Relaxed crystal structures

Ga2TiO5 (Pnnm), relaxed in r2SCAN:
{"group": "Pnnm", "cell": {"a": 8.051, "b": 8.443, "c": 5.981}, "sites": [["Ga", "4e", 0, 0, 0.2481], ["Ga", "4g", 0.131, 0.3621, 0], ["Ti", "4g", 0.2421, 0.7598, 0], ["O", "4g", 0.0592, 0.1406, 0], ["O", "4g", 0.1003, 0.5972, 0], ["O", "4g", 0.4302, 0.6386, 0], ["O", "8h", 0.2272, 0.8796, 0.2538]]}

La2ReO5 (I4/m), relaxed in PBEsol:
{"group": "I4/m", "cell": {"a": 8.875, "c": 5.981}, "sites": [["La", "8h", 0.1051, 0.3176, 0], ["Re", "4e", 0, 0, 0.312], ["O", "4d", 0, 0.5, 0.25], ["O", "16i", 0.0952, 0.8119, 0.2413]]}
